Relaxed surfaces of Cu3AsS4 (P-43m)

Miller indices refer to the conventional cell with roughly a = 5.3 Å. A slab's termination, or an adsorbate's site, needn't be the most stable one. Unless it was free, the lattice is the bulk crystal's, which may come from another functional.

A (100) slab (2 As, 6 Cu and 8 S atoms), relaxed in r2SCAN:
16
Lattice="5.2588 0 0 0 5.2588 0 0 0 24.6577" pbc="T T F"
Cu 2.629 0 8.114
S 4.172 1.398 8.354
S 1.087 3.861 8.354
Cu 2.629 2.629 9.597
As 0 0 9.748
S 1.349 1.332 11.022
S 3.91 3.927 11.022
Cu 2.629 0 12.343
Cu 0 2.629 12.315
S 3.927 1.349 13.636
S 1.332 3.91 13.636
As 0 0 14.909
Cu 2.629 2.629 15.06
S 1.398 1.087 16.304
S 3.861 4.172 16.304
Cu 0 2.629 16.544

A (100) slab with Cl added as an adsorbate (4 As, 1 Cl, 12 Cu and 16 S atoms), relaxed in r2SCAN with the first 18 atoms held:
33
Lattice="5.2588 5.2588 0 -5.2588 5.2588 0 0 0 24.6577" pbc="T T F"
Cu -2.629 5.259 6.864
Cu 2.629 5.259 6.864
S -1.087 1.398 7.104
S 1.087 3.861 7.104
S -1.087 6.657 7.104
S 1.087 9.12 7.104
Cu -2.629 2.629 8.347
Cu 2.629 2.629 8.347
As 0 0 8.498
As 0 5.259 8.498
S -1.349 3.927 9.772
S 3.91 3.927 9.772
S -3.91 6.591 9.772
S 1.349 6.591 9.772
Cu 0 2.629 11.065
Cu -2.629 5.259 11.093
Cu 2.629 5.259 11.093
Cu 0 7.888 11.065
S -1.311 1.323 12.381
S 1.326 3.931 12.384
S -1.344 6.614 12.37
S 1.344 9.152 12.375
As 0.002 5.308 13.671
As 0.027 10.468 13.688
Cu 2.588 2.615 13.784
Cu -2.564 2.65 13.779
S 3.926 4.06 14.993
S -1.328 4.153 15.048
S 1.284 6.561 14.99
S -3.826 6.284 15.071
Cu 0.122 2.651 15.313
Cu -0.439 7.506 15.94
Cl -1.907 7.221 17.458

A (100) slab with Cl added as an adsorbate (4 As, 1 Cl, 12 Cu and 16 S atoms), relaxed in r2SCAN with the first 18 atoms held:
33
Lattice="5.2588 5.2588 0 -5.2588 5.2588 0 0 0 24.6577" pbc="T T F"
Cu -2.629 5.259 6.864
Cu 2.629 5.259 6.864
S -1.087 1.398 7.104
S 1.087 3.861 7.104
S -1.087 6.657 7.104
S 1.087 9.12 7.104
Cu -2.629 2.629 8.347
Cu 2.629 2.629 8.347
As 0 0 8.498
As 0 5.259 8.498
S -1.349 3.927 9.772
S 3.91 3.927 9.772
S -3.91 6.591 9.772
S 1.349 6.591 9.772
Cu 0 2.629 11.065
Cu -2.629 5.259 11.093
Cu 2.629 5.259 11.093
Cu 0 7.888 11.065
S -1.356 1.388 12.384
S 1.314 3.958 12.372
S -1.314 6.56 12.372
S 1.356 9.129 12.384
As 0 0 13.59
Cu 2.629 2.629 13.688
As 0 5.259 13.757
Cu -2.629 2.629 13.899
S 3.824 4.246 14.885
S -3.824 6.272 14.885
S -1.07 3.878 15.135
S 1.07 6.639 15.135
Cu 0.815 2.919 15.852
Cu -0.815 7.599 15.852
Cl 2.629 2.629 17.261

A (100) slab with Cl added as an adsorbate (4 As, 1 Cl, 12 Cu and 16 S atoms), relaxed in r2SCAN with the first 18 atoms held:
33
Lattice="5.2588 5.2588 0 -5.2588 5.2588 0 0 0 24.6577" pbc="T T F"
Cu -2.629 5.259 6.864
Cu 2.629 5.259 6.864
S -1.087 1.398 7.104
S 1.087 3.861 7.104
S -1.087 6.657 7.104
S 1.087 9.12 7.104
Cu -2.629 2.629 8.347
Cu 2.629 2.629 8.347
As 0 0 8.498
As 0 5.259 8.498
S -1.349 3.927 9.772
S 3.91 3.927 9.772
S -3.91 6.591 9.772
S 1.349 6.591 9.772
Cu 0 2.629 11.065
Cu -2.629 5.259 11.093
Cu 2.629 5.259 11.093
Cu 0 7.888 11.065
S -1.355 1.37 12.37
S 1.355 3.889 12.37
S -1.312 6.576 12.389
S 1.312 9.2 12.389
As 0 0.09 13.669
As 0 5.169 13.669
Cu -2.556 7.909 13.79
Cu 2.556 7.867 13.79
S -1.316 3.98 14.984
S 3.901 4.219 15.048
S 1.358 6.299 15.048
S -3.943 6.538 14.984
Cu 0 7.888 15.257
Cu 0 2.629 16.149
Cl 0 2.629 18.24

A (100) slab (4 As, 12 Cu and 16 S atoms), relaxed in r2SCAN with the first 18 atoms held:
32
Lattice="5.2588 5.2588 0 -5.2588 5.2588 0 0 0 24.6577" pbc="T T F"
Cu -2.629 5.259 6.864
Cu 2.629 5.259 6.864
S -1.087 1.398 7.104
S 1.087 3.861 7.104
S -1.087 6.657 7.104
S 1.087 9.12 7.104
Cu -2.629 2.629 8.347
Cu 2.629 2.629 8.347
As 0 0 8.498
As 0 5.259 8.498
S -1.349 3.927 9.772
S 3.91 3.927 9.772
S -3.91 6.591 9.772
S 1.349 6.591 9.772
Cu 0 2.629 11.065
Cu -2.629 5.259 11.093
Cu 2.629 5.259 11.093
Cu 0 7.888 11.065
S -1.33 1.347 12.387
S 1.332 3.909 12.386
S -1.331 6.606 12.386
S 1.332 9.167 12.387
As 0.001 5.258 13.662
As 0 10.515 13.662
Cu -2.623 2.63 13.81
Cu -2.625 7.887 13.81
S -1.399 4.173 15.057
S 3.851 4.179 15.055
S -3.862 6.346 15.053
S 1.391 6.354 15.055
Cu -0.002 2.629 15.293
Cu -0.023 7.884 15.296
